Relaxed surfaces of PbS (Fm-3m)

Miller indices refer to the conventional cell with roughly a = 5.9 Å. A slab's termination, or an adsorbate's site, needn't be the most stable one. Unless it was free, the lattice is the bulk crystal's, which may come from another functional.

A (511) slab (28 Pb and 28 S atoms), relaxed in r2SCAN+rVV10:
56
Lattice="8.4024 0 0 -2.1006 10.915 0 0 0 30.4279" pbc="T T F"
Pb 0.018 0.235 7.42
S 1.979 1.967 7.912
S 6.44 1.961 7.894
Pb 0.006 3.942 8.39
Pb 4.232 4.037 8.409
S 2.182 6.031 9.011
S 6.226 6.02 9.06
Pb 4.174 7.949 9.578
Pb 0.086 7.982 9.563
S 6.339 10.113 9.967
S 2.064 10.047 10.131
Pb 6.256 1.135 10.537
Pb 2.156 1.141 10.551
S 4.22 3.25 11.002
S -0.017 3.285 11.079
Pb 2.09 5.2 11.727
Pb 6.321 5.221 11.711
S 0.009 7.292 12.231
S 4.195 7.329 12.302
Pb 2.108 9.341 12.881
Pb 6.294 9.339 12.956
S 2.084 0.407 13.634
S 6.321 0.39 13.592
Pb 0.006 2.428 14.094
Pb 4.196 2.438 14.115
S 2.118 4.468 14.645
S 6.285 4.452 14.768
Pb 0.025 6.469 15.235
Pb 4.176 6.467 15.193
S 6.319 8.485 15.66
S 2.083 8.468 15.782
Pb 0.005 10.499 16.313
Pb 4.196 10.508 16.334
S -0.02 1.632 16.836
S 4.218 1.614 16.794
Pb 2.093 3.595 17.547
Pb 6.31 3.597 17.471
S 0.006 5.607 18.126
S 4.192 5.644 18.197
Pb 2.112 7.737 18.701
Pb 6.282 7.716 18.717
S 4.219 9.652 19.349
S -0.019 9.686 19.426
Pb 0.046 0.886 19.89
Pb 4.146 0.88 19.877
S 2.137 2.889 20.297
S 6.264 2.823 20.461
Pb 0.027 4.987 20.85
Pb 4.115 4.955 20.865
S 2.019 6.906 21.417
S 6.378 6.917 21.368
Pb -0.031 8.9 22.019
Pb 4.195 8.994 22.038
S 4.323 0.054 22.516
S 8.264 0.061 22.534
Pb 6.284 1.787 23.008

A (310) slab (30 Pb and 30 S atoms), relaxed in r2SCAN+rVV10:
60
Lattice="5.9414 0 0 0 18.7883 0 0 0 28.5112" pbc="T T F"
S 2.971 0.049 7.404
Pb 0 0.083 7.363
S 0 2.648 8.202
Pb 2.971 2.667 8.216
S 0 12.196 8.319
Pb 2.971 12.204 8.368
Pb 0 14.784 9.096
S 2.971 14.784 9.069
Pb 0 5.613 9.176
S 2.971 5.651 9.185
Pb 2.971 17.787 9.892
S 0 17.909 9.91
Pb 2.971 8.308 9.965
S 0 8.32 10.16
Pb 0 1.832 10.941
S 2.971 1.838 10.898
Pb 0 11.186 10.899
S 2.971 11.335 11.006
S 0 4.727 11.767
Pb 2.971 4.72 11.841
S 0 14.118 11.82
Pb 2.971 14.136 11.9
S 2.971 7.621 12.596
Pb 0 7.574 12.805
Pb 0 16.922 12.872
S 2.971 16.947 12.994
S 0 0.954 13.83
Pb 2.971 0.954 13.812
S 0 10.32 13.808
Pb 2.971 10.367 13.778
Pb 0 3.724 14.733
S 2.971 3.771 14.704
Pb 0 13.137 14.699
S 2.971 13.137 14.681
S 0 15.933 15.517
Pb 2.971 15.957 15.639
Pb 2.971 6.518 15.706
S 0 6.47 15.916
Pb 0 18.743 16.611
Pb 0 9.372 16.671
S 2.971 9.364 16.744
S 2.971 18.762 16.692
S 0 2.756 17.505
Pb 2.971 2.906 17.612
S 0 12.253 17.613
Pb 2.971 12.259 17.57
S 2.971 5.772 18.351
Pb 0 5.784 18.546
S 2.971 14.971 18.601
Pb 0 15.093 18.619
S 0 8.44 19.326
Pb 2.971 8.478 19.335
S 0 18.096 19.442
Pb 2.971 18.096 19.415
Pb 0 1.887 20.143
S 2.971 1.896 20.192
Pb 0 11.425 20.295
S 2.971 11.443 20.309
S 0 14.042 21.107
Pb 2.971 14.008 21.148

A (531) slab (30 Pb and 30 S atoms), relaxed in r2SCAN+rVV10:
60
Lattice="7.2767 0 0 2.4256 14.3498 0 0 0 29.4842" pbc="T T F"
Pb 7.089 0.063 7.435
S 6.063 8.88 7.843
S 4.966 1.569 7.862
Pb 2.323 3.355 8.339
Pb 3.803 10.3 8.315
S 8.567 12.297 8.805
S 7.328 4.867 8.87
Pb 5.062 6.685 9.056
Pb 6.166 13.78 9.199
S 1.224 1.152 9.538
S 2.535 8.323 9.703
Pb 7.326 9.793 10.043
Pb 6.029 2.752 10.172
S 3.521 4.189 10.602
S 4.756 11.393 10.668
Pb 1.208 5.942 11.128
Pb 2.419 13.072 11.267
S 6.029 7.542 11.498
S 4.684 0.277 11.617
Pb 3.636 9.201 12.161
Pb 2.418 2.053 12.287
S 7.357 3.812 12.83
S 8.6 10.958 12.805
Pb 4.865 5.343 13.239
Pb 6.06 12.488 13.23
S 2.443 6.972 13.891
S 3.672 14.131 13.874
Pb 6.071 1.45 14.245
Pb 7.285 8.585 14.254
S 3.651 3.091 14.619
S 4.839 10.234 14.865
Pb 1.205 4.74 15.23
Pb 2.418 11.875 15.239
S 6.046 6.353 15.593
S 7.243 13.544 15.611
Pb 3.625 7.981 16.246
Pb 2.43 0.837 16.254
S 7.167 2.367 16.679
S 8.41 9.513 16.655
Pb 6.071 11.272 17.197
Pb 4.853 4.124 17.323
S 3.806 13.048 17.867
S 2.46 5.783 17.986
Pb 6.071 0.253 18.217
Pb 7.281 7.383 18.356
S 3.734 1.932 18.816
S 4.969 9.136 18.882
Pb 2.461 10.573 19.312
Pb 1.164 3.532 19.441
S 5.955 5.002 19.781
S 7.266 12.173 19.946
Pb 4.749 13.895 20.285
Pb 3.427 6.639 20.429
S 8.438 8.458 20.614
S 7.199 1.028 20.679
Pb 6.167 9.97 21.145
Pb 4.686 3.025 21.17
S 2.426 4.445 21.642
S 3.523 11.756 21.622
Pb 8.677 13.261 22.05
